Relaxed structures: Fm-3m Au(111) on Fm-3m K2O(111)

7 cells of Au(111) on 3 of K2O(111), with [2-31] along [1-21]; the film is strained by +0.8% and +0.8% in the plane and −1.2% along its normal. The learned potential PET-MAD placed the film on the substrate, for up to three pairs of terminations. DFT then relaxed up to 6 Å on each side of the interface, with the rest of the substrate held and the rest of the film rigid, and the same atoms of each slab alone.

The interface (Au35K30O15), relaxed in r2SCAN+rVV10:
80
Lattice="0 7.7545 0 -6.7156 -3.8772 0 0 0 43.2" pbc="T T F"
K -6.714 1.284 6.966
K -2.237 1.284 6.966
K -4.475 5.161 6.966
O -4.477 2.579 8.013
O 0 2.579 8.013
O -2.238 6.456 8.013
K -4.474 -0.004 8.92
K -6.713 3.873 8.92
K -2.235 3.873 8.92
K -4.479 2.581 10.745
K -0.002 2.581 10.745
K -2.241 6.459 10.745
O -4.474 -0.002 11.659
O -6.713 3.875 11.659
O -2.236 3.875 11.659
K -4.477 -2.585 12.555
K -2.239 1.292 12.555
K 0 5.17 12.555
K -4.477 0 14.382
K 0 0 14.382
K -2.239 3.877 14.382
O -4.477 -2.585 15.296
O -2.239 1.292 15.296
O 0 5.17 15.296
K -2.239 -1.292 16.21
K -4.477 2.585 16.21
K 0 2.585 16.21
K -4.477 -2.585 18.038
K -2.239 1.292 18.038
K 0 5.17 18.038
O -2.239 -1.291 18.905
O -4.476 2.586 18.906
O 0 2.586 18.905
K 0 0.001 19.849
K -4.476 0 19.854
K -2.236 3.88 19.854
K -6.713 -1.29 21.745
K -4.473 2.596 21.749
K -2.236 -1.278 21.753
O -6.71 -3.867 22.462
O -4.478 0.009 22.469
O -2.231 3.89 22.469
K -4.466 -2.566 23.728
K -6.71 1.288 23.706
K -2.23 1.314 23.738
Au -4.727 -0.711 26.735
Au -1.864 -0.187 26.772
Au -3.78 2.063 26.762
Au -0.883 2.6 26.75
Au -5.713 4.263 26.765
Au -2.803 4.806 26.754
Au -6.646 1.497 26.862
Au -4.393 -2.386 29.128
Au -3.442 0.386 29.138
Au -0.565 0.932 29.142
Au -2.468 3.148 29.138
Au -6.305 -0.191 29.154
Au -5.343 2.611 29.161
Au -1.531 5.918 29.163
Au -5.978 -1.85 31.474
Au -3.1 -1.296 31.474
Au -5.019 0.92 31.474
Au -2.141 1.474 31.474
Au -4.059 3.689 31.474
Au -1.181 4.243 31.474
Au -0.222 7.013 31.474
Au -4.697 -0.743 33.815
Au -1.818 -0.189 33.815
Au -6.615 1.472 33.815
Au -3.737 2.026 33.815
Au -0.859 2.58 33.815
Au -5.656 4.242 33.815
Au -2.778 4.796 33.815
Au -4.38 -2.405 36.21
Au -6.298 -0.189 36.21
Au -3.42 0.365 36.21
Au -0.542 0.919 36.21
Au -5.339 2.58 36.21
Au -2.461 3.134 36.21
Au -1.501 5.904 36.21

The strained slab of Fm-3m Au(111) alone (Au35), relaxed in r2SCAN+rVV10:
35
Lattice="0 7.7545 0 -6.7156 -3.8772 0 0 0 23.04" pbc="T T F"
Au -4.735 -0.709 6.841
Au -1.858 -0.155 6.841
Au -6.654 1.507 6.842
Au -3.777 2.061 6.841
Au -0.898 2.615 6.841
Au -5.696 4.277 6.842
Au -2.817 4.829 6.842
Au -4.41 -2.368 9.201
Au -6.329 -0.153 9.201
Au -3.451 0.401 9.201
Au -0.573 0.954 9.201
Au -5.368 2.617 9.201
Au -2.491 3.17 9.201
Au -1.532 5.939 9.201
Au -5.998 -1.82 11.525
Au -3.12 -1.266 11.525
Au -5.038 0.95 11.525
Au -2.16 1.504 11.525
Au -4.079 3.719 11.525
Au -1.201 4.273 11.525
Au -0.242 7.043 11.525
Au -4.716 -0.713 13.866
Au -1.838 -0.159 13.866
Au -6.635 1.502 13.866
Au -3.757 2.056 13.866
Au -0.879 2.61 13.866
Au -5.676 4.272 13.866
Au -2.797 4.826 13.866
Au -4.399 -2.374 16.261
Au -6.318 -0.159 16.261
Au -3.44 0.395 16.261
Au -0.562 0.949 16.261
Au -5.359 2.611 16.261
Au -2.48 3.164 16.261
Au -1.521 5.934 16.261
